Relaxed crystal structures

PtSnGe (F-43m), relaxed in PBEsol:
{"group": "F-43m", "cell": {"a": 6.245}, "sites": [["Ge", "4a", 0, 0, 0], ["Sn", "4b", 0.5, 0.5, 0.5], ["Pt", "4c", 0.25, 0.25, 0.25]]}

YSnTe (P4/nmm), relaxed in r2SCAN:
{"group": "P4/nmm", "origin": 2, "cell": {"a": 4.21, "c": 9.594}, "sites": [["Y", "2c", 0.25, 0.25, 0.2798], ["Sn", "2a", 0.75, 0.25, 0], ["Te", "2c", 0.25, 0.25, 0.6218]]}

YSnF (P4/nmm), relaxed in PBEsol:
{"group": "P4/nmm", "origin": 2, "cell": {"a": 4.146, "c": 7.459}, "sites": [["Y", "2c", 0.25, 0.25, 0.3176], ["Sn", "2a", 0.75, 0.25, 0], ["F", "2b", 0.75, 0.25, 0.5]]}

YSnBr (P4/nmm), relaxed in r2SCAN:
{"group": "P4/nmm", "origin": 2, "cell": {"a": 4.24, "c": 8.879}, "sites": [["Y", "2c", 0.25, 0.25, 0.2625], ["Sn", "2a", 0.75, 0.25, 0], ["Br", "2c", 0.25, 0.25, 0.6141]]}

ThSnSe (I4/mmm), relaxed in PBEsol:
{"group": "I4/mmm", "cell": {"a": 4.155, "c": 17.779}, "sites": [["Th", "4e", 0, 0, 0.1449], ["Sn", "4c", 0, 0.5, 0], ["Se", "4e", 0, 0, 0.3142]]}

ThSnS (P4/nmm), relaxed in r2SCAN:
{"group": "P4/nmm", "origin": 2, "cell": {"a": 4.108, "c": 8.867}, "sites": [["Th", "2c", 0.25, 0.25, 0.2997], ["Sn", "2a", 0.75, 0.25, 0], ["S", "2c", 0.25, 0.25, 0.6276]]}
